Relaxed structures: MgHgO2

Hydrostatic pressure was applied to MgHgO2. The atoms and the lattice relaxed at each pressure.

MgHgO2 (R-3m), relaxed in AM05 (Quantum ESPRESSO):
{"group": "R-3m", "cell": {"a": 3.223, "c": 18.012}, "sites": [["Hg", "3b", 0, 0, 0.5], ["Mg", "3a", 0, 0, 0], ["O", "6c", 0, 0, 0.3904]]}

MgHgO2 (R-3m), relaxed in TM (VASP):
{"group": "R-3m", "cell": {"a": 3.183, "c": 18.158}, "sites": [["Hg", "3b", 0, 0, 0.5], ["Mg", "3a", 0, 0, 0], ["O", "6c", 0, 0, 0.3897]]}

MgHgO2 (R-3m), relaxed in LAK (VASP):
{"group": "R-3m", "cell": {"a": 3.238, "c": 18.229}, "sites": [["Hg", "3b", 0, 0, 0.5], ["Mg", "3a", 0, 0, 0], ["O", "6c", 0, 0, 0.3894]]}

MgHgO2 (R-3m), relaxed in HSEsol (VASP):
{"group": "R-3m", "cell": {"a": 3.177, "c": 17.963}, "sites": [["Hg", "3b", 0, 0, 0.5], ["Mg", "3a", 0, 0, 0], ["O", "6c", 0, 0, 0.3904]]}

MgHgO2 (R-3m), relaxed in optB88-vdW (SIESTA):
{"group": "R-3m", "cell": {"a": 3.242, "c": 18.282}, "sites": [["Hg", "3b", 0, 0, 0.5], ["Mg", "3a", 0, 0, 0], ["O", "6c", 0, 0, 0.3897]]}

MgHgO2 (R-3m), at 4 GPa, relaxed in HSE06 (VASP) (doubtful: two programs disagree under PBEsol):
{"group": "R-3m", "cell": {"a": 3.161, "c": 17.989}, "sites": [["Hg", "3b", 0, 0, 0.5], ["Mg", "3a", 0, 0, 0], ["O", "6c", 0, 0, 0.3904]]}

MgHgO2 (R-3m), at 4 GPa, relaxed in PBEsol (VASP) (doubtful: two programs disagree under PBEsol):
{"group": "R-3m", "cell": {"a": 3.143, "c": 17.991}, "sites": [["Hg", "3b", 0, 0, 0.5], ["Mg", "3a", 0, 0, 0], ["O", "6c", 0, 0, 0.3899]]}

MgHgO2 (R-3m), at 4 GPa, relaxed in r2SCAN (VASP) (doubtful: two programs disagree under PBEsol):
{"group": "R-3m", "cell": {"a": 3.144, "c": 18.046}, "sites": [["Hg", "3b", 0, 0, 0.5], ["Mg", "3a", 0, 0, 0], ["O", "6c", 0, 0, 0.3899]]}

MgHgO2 (R-3m), at 4 GPa, relaxed in AM05 (Quantum ESPRESSO):
{"group": "R-3m", "cell": {"a": 3.163, "c": 17.938}, "sites": [["Hg", "3b", 0, 0, 0.5], ["Mg", "3a", 0, 0, 0], ["O", "6c", 0, 0, 0.3905]]}

MgHgO2 (R-3m), at 4 GPa, relaxed in TM (VASP):
{"group": "R-3m", "cell": {"a": 3.131, "c": 18.083}, "sites": [["Hg", "3b", 0, 0, 0.5], ["Mg", "3a", 0, 0, 0], ["O", "6c", 0, 0, 0.3898]]}

MgHgO2 (R-3m), at 4 GPa, relaxed in LAK (VASP):
{"group": "R-3m", "cell": {"a": 3.183, "c": 18.145}, "sites": [["Hg", "3b", 0, 0, 0.5], ["Mg", "3a", 0, 0, 0], ["O", "6c", 0, 0, 0.3895]]}

MgHgO2 (R-3m), at 4 GPa, relaxed in HSEsol (VASP):
{"group": "R-3m", "cell": {"a": 3.126, "c": 17.895}, "sites": [["Hg", "3b", 0, 0, 0.5], ["Mg", "3a", 0, 0, 0], ["O", "6c", 0, 0, 0.3905]]}

MgHgO2 (R-3m), at 4 GPa, relaxed in optB88-vdW (SIESTA):
{"group": "R-3m", "cell": {"a": 3.18, "c": 18.199}, "sites": [["Hg", "3b", 0, 0, 0.5], ["Mg", "3a", 0, 0, 0], ["O", "6c", 0, 0, 0.3898]]}

MgHgO2 (R-3m), at 8 GPa, relaxed in HSE06 (VASP) (doubtful: two programs disagree under PBEsol):
{"group": "R-3m", "cell": {"a": 3.115, "c": 17.923}, "sites": [["Hg", "3b", 0, 0, 0.5], ["Mg", "3a", 0, 0, 0], ["O", "6c", 0, 0, 0.3904]]}

MgHgO2 (R-3m), at 8 GPa, relaxed in PBEsol (VASP) (doubtful: two programs disagree under PBEsol):
{"group": "R-3m", "cell": {"a": 3.097, "c": 17.93}, "sites": [["Hg", "3b", 0, 0, 0.5], ["Mg", "3a", 0, 0, 0], ["O", "6c", 0, 0, 0.39]]}

MgHgO2 (R-3m), at 8 GPa, relaxed in r2SCAN (VASP) (doubtful: two programs disagree under PBEsol):
{"group": "R-3m", "cell": {"a": 3.1, "c": 17.98}, "sites": [["Hg", "3b", 0, 0, 0.5], ["Mg", "3a", 0, 0, 0], ["O", "6c", 0, 0, 0.39]]}

MgHgO2 (R-3m), at 8 GPa, relaxed in AM05 (Quantum ESPRESSO):
{"group": "R-3m", "cell": {"a": 3.113, "c": 17.875}, "sites": [["Hg", "3b", 0, 0, 0.5], ["Mg", "3a", 0, 0, 0], ["O", "6c", 0, 0, 0.3906]]}

MgHgO2 (R-3m), at 8 GPa, relaxed in TM (VASP):
{"group": "R-3m", "cell": {"a": 3.087, "c": 18.018}, "sites": [["Hg", "3b", 0, 0, 0.5], ["Mg", "3a", 0, 0, 0], ["O", "6c", 0, 0, 0.3899]]}

MgHgO2 (R-3m), at 8 GPa, relaxed in LAK (VASP):
{"group": "R-3m", "cell": {"a": 3.138, "c": 18.072}, "sites": [["Hg", "3b", 0, 0, 0.5], ["Mg", "3a", 0, 0, 0], ["O", "6c", 0, 0, 0.3895]]}

MgHgO2 (R-3m), at 8 GPa, relaxed in HSEsol (VASP):
{"group": "R-3m", "cell": {"a": 3.083, "c": 17.836}, "sites": [["Hg", "3b", 0, 0, 0.5], ["Mg", "3a", 0, 0, 0], ["O", "6c", 0, 0, 0.3905]]}

MgHgO2 (R-3m), at 8 GPa, relaxed in optB88-vdW (SIESTA):
{"group": "R-3m", "cell": {"a": 3.128, "c": 18.119}, "sites": [["Hg", "3b", 0, 0, 0.5], ["Mg", "3a", 0, 0, 0], ["O", "6c", 0, 0, 0.3899]]}

MgHgO2 (R-3m), at 16 GPa, relaxed in HSE06 (VASP) (doubtful: two programs disagree under PBEsol):
{"group": "R-3m", "cell": {"a": 3.04, "c": 17.813}, "sites": [["Hg", "3b", 0, 0, 0.5], ["Mg", "3a", 0, 0, 0], ["O", "6c", 0, 0, 0.3905]]}

MgHgO2 (R-3m), at 16 GPa, relaxed in PBEsol (VASP) (doubtful: two programs disagree under PBEsol):
{"group": "R-3m", "cell": {"a": 3.022, "c": 17.826}, "sites": [["Hg", "3b", 0, 0, 0.5], ["Mg", "3a", 0, 0, 0], ["O", "6c", 0, 0, 0.3902]]}

MgHgO2 (R-3m), at 16 GPa, relaxed in r2SCAN (VASP) (doubtful: two programs disagree under PBEsol):
{"group": "R-3m", "cell": {"a": 3.028, "c": 17.87}, "sites": [["Hg", "3b", 0, 0, 0.5], ["Mg", "3a", 0, 0, 0], ["O", "6c", 0, 0, 0.3901]]}

MgHgO2 (R-3m), at 16 GPa, relaxed in AM05 (Quantum ESPRESSO):
{"group": "R-3m", "cell": {"a": 3.034, "c": 17.769}, "sites": [["Hg", "3b", 0, 0, 0.5], ["Mg", "3a", 0, 0, 0], ["O", "6c", 0, 0, 0.3907]]}

MgHgO2 (R-3m), at 16 GPa, relaxed in TM (VASP):
{"group": "R-3m", "cell": {"a": 3.016, "c": 17.908}, "sites": [["Hg", "3b", 0, 0, 0.5], ["Mg", "3a", 0, 0, 0], ["O", "6c", 0, 0, 0.3901]]}

MgHgO2 (R-3m), at 16 GPa, relaxed in LAK (VASP):
{"group": "R-3m", "cell": {"a": 3.064, "c": 17.948}, "sites": [["Hg", "3b", 0, 0, 0.5], ["Mg", "3a", 0, 0, 0], ["O", "6c", 0, 0, 0.3897]]}

MgHgO2 (R-3m), at 16 GPa, relaxed in HSEsol (VASP):
{"group": "R-3m", "cell": {"a": 3.013, "c": 17.736}, "sites": [["Hg", "3b", 0, 0, 0.5], ["Mg", "3a", 0, 0, 0], ["O", "6c", 0, 0, 0.3906]]}

MgHgO2 (R-3m), at 16 GPa, relaxed in optB88-vdW (SIESTA):
{"group": "R-3m", "cell": {"a": 3.048, "c": 17.994}, "sites": [["Hg", "3b", 0, 0, 0.5], ["Mg", "3a", 0, 0, 0], ["O", "6c", 0, 0, 0.3901]]}
